Relaxed point defects in C3B9N8 (P-4m2)

Each is one defect in a periodic cell, named by the atoms that it adds and removes. Nearby atoms may have rearranged, and its site needn't be the most stable one. Unless it was free, the lattice is the bulk crystal's, which may come from another functional.

One N vacancy (B90C30N79), relaxed in r2SCAN:
199
Lattice="-7.6279 2.5426 0 -5.0852 10.1705 0 -12.7131 17.7984 -18.351" pbc="T T T"
C -17.793 19.069 -17.476
C -15.255 19.068 -17.479
C -20.347 21.611 -17.475
C -17.798 21.612 -17.469
C -15.25 21.614 -17.475
C -20.342 24.156 -17.479
C -17.804 24.155 -17.476
C -22.88 26.698 -17.477
C -20.341 26.697 -17.483
C -17.802 26.697 -17.477
B -19.071 19.069 -16.41
B -16.525 19.07 -16.407
B -13.986 19.069 -16.405
B -19.071 21.611 -16.407
B -16.526 21.613 -16.407
B -21.611 24.155 -16.405
B -19.072 24.155 -16.407
B -16.526 24.155 -16.41
B -21.61 26.697 -16.408
B -19.072 26.697 -16.408
N -16.526 17.798 -15.514
N -13.986 17.798 -15.513
N -19.07 20.34 -15.514
N -16.526 20.341 -15.513
N -13.984 20.341 -15.513
N -19.071 22.884 -15.513
N -16.526 22.885 -15.514
N -21.611 25.427 -15.513
N -19.071 25.427 -15.514
N -16.527 25.426 -15.515
B -12.713 15.256 -14.605
B -17.799 17.798 -14.605
B -15.256 17.798 -14.603
B -12.713 17.798 -14.604
B -17.798 20.341 -14.605
B -15.256 20.341 -14.603
B -20.341 22.883 -14.603
B -17.798 22.884 -14.605
B -15.256 22.884 -14.604
B -20.341 25.426 -14.603
N -10.17 13.985 -13.698
N -15.256 16.527 -13.697
N -12.713 16.527 -13.698
N -17.798 19.069 -13.698
N -15.256 19.07 -13.697
N -12.713 19.069 -13.697
N -17.798 21.612 -13.698
N -15.256 21.613 -13.697
N -20.341 24.155 -13.697
N -17.799 24.155 -13.698
B -11.442 13.985 -12.795
B -16.527 16.527 -12.794
B -13.984 16.527 -12.794
B -11.442 16.527 -12.795
B -16.527 19.07 -12.794
B -13.984 19.069 -12.794
B -19.07 21.612 -12.795
B -16.527 21.612 -12.795
B -13.985 21.612 -12.794
B -19.07 24.155 -12.794
N -11.442 12.713 -11.887
N -8.899 12.713 -11.886
N -13.984 15.256 -11.887
N -11.442 15.256 -11.887
N -16.527 17.798 -11.887
N -13.984 17.798 -11.887
N -11.442 17.798 -11.887
N -16.527 20.341 -11.887
N -13.985 20.341 -11.887
N -19.07 22.883 -11.887
B -12.713 12.713 -10.984
B -10.171 12.713 -10.984
B -15.256 15.256 -10.984
B -12.713 15.256 -10.984
B -10.171 15.256 -10.984
B -15.256 17.799 -10.984
B -12.713 17.798 -10.985
B -17.798 20.341 -10.984
B -15.256 20.341 -10.984
B -12.713 20.341 -10.985
N -10.171 11.442 -10.076
N -15.256 13.984 -10.077
N -12.713 13.984 -10.077
N -10.171 13.984 -10.076
N -15.256 16.527 -10.076
N -12.713 16.527 -10.077
N -17.798 19.07 -10.076
N -15.256 19.07 -10.076
N -12.713 19.07 -10.077
N -17.798 21.612 -10.077
B -6.357 8.899 -9.175
B -11.442 11.441 -9.173
B -8.899 11.442 -9.174
B -13.984 13.984 -9.175
B -11.442 13.984 -9.174
B -8.899 13.985 -9.174
B -13.984 16.528 -9.175
B -11.442 16.527 -9.174
B -16.527 19.07 -9.173
B -13.984 19.07 -9.175
N -11.442 10.171 -8.265
N -8.899 10.171 -8.267
N -13.985 12.713 -8.267
N -11.442 12.712 -8.265
N -8.899 12.714 -8.266
N -13.984 15.256 -8.267
N -11.442 15.255 -8.266
N -16.527 17.799 -8.265
N -13.984 17.799 -8.267
N -11.442 17.798 -8.267
B -12.714 10.171 -7.362
B -10.17 10.17 -7.362
B -7.628 10.17 -7.366
B -12.714 12.711 -7.363
B -10.17 12.714 -7.363
B -15.255 15.257 -7.366
B -12.713 15.255 -7.366
B -10.171 15.255 -7.363
B -15.254 17.8 -7.363
B -12.713 17.799 -7.366
N -10.167 8.9 -6.453
N -7.628 8.899 -6.457
N -12.716 11.441 -6.453
N -10.17 11.44 -6.455
N -7.629 11.442 -6.458
N -12.715 13.982 -6.457
N -10.171 13.984 -6.458
N -15.254 16.529 -6.457
N -12.712 16.527 -6.458
N -10.171 16.529 -6.455
B -6.356 6.349 -5.557
B -8.895 8.9 -5.552
B -6.361 8.899 -5.552
B -8.899 11.45 -5.557
B -13.987 13.99 -5.559
B -11.442 13.982 -5.554
B -8.899 13.987 -5.554
B -13.982 16.522 -5.559
B -11.44 8.9 -5.549
B -11.444 11.441 -5.549
N -8.9 12.714 -4.652
N -13.984 15.256 -4.654
N -11.441 15.255 -4.652
N -3.808 5.087 -4.648
N -8.889 7.636 -4.637
N -6.364 7.636 -4.636
N -11.442 10.17 -4.643
N -8.892 10.163 -4.636
N -6.367 10.162 -4.637
N -11.447 12.712 -4.648
B -7.626 7.565 -3.779
B -7.629 10.234 -3.78
B -5.082 5.084 -3.744
B -10.167 7.626 -3.738
B -5.086 7.624 -3.735
B -10.17 10.175 -3.735
B -12.717 12.715 -3.738
B -10.173 12.714 -3.744
B -7.63 12.72 -3.749
B -12.711 15.249 -3.749
N -5.085 3.814 -2.842
N -2.542 3.814 -2.841
N -7.627 6.364 -2.844
N -5.083 6.354 -2.838
N -10.151 8.899 -2.836
N -5.105 8.9 -2.836
N -10.173 11.444 -2.838
N -7.629 11.434 -2.844
N -12.714 13.985 -2.841
B -6.356 3.812 -1.946
B -3.815 3.816 -1.946
B -6.356 6.346 -1.936
B -8.899 6.35 -1.94
B -3.821 6.354 -1.934
B -8.973 8.9 -1.875
B -6.283 8.899 -1.876
B -11.435 11.444 -1.934
B -6.357 11.448 -1.94
B -8.9 11.453 -1.936
C -3.812 2.55 -0.887
C -8.899 5.085 -0.892
C -6.358 5.078 -0.887
C -3.815 5.084 -0.884
C -8.887 7.624 -0.907
C -6.37 7.622 -0.908
C -11.442 10.17 -0.887
C -8.886 10.177 -0.908
C -6.369 10.174 -0.907
C -11.44 12.715 -0.884
C -5.083 2.546 -0.004
C -2.541 2.547 -0.008
C -7.63 5.081 -0.008
C -5.087 5.082 -0.004
C -2.543 5.084 -0.008
C -7.628 7.623 -0.01
C -5.085 7.627 -0.007
C -10.171 10.171 -0.008
C -7.628 10.175 -0.01
C -12.713 12.714 -0.008
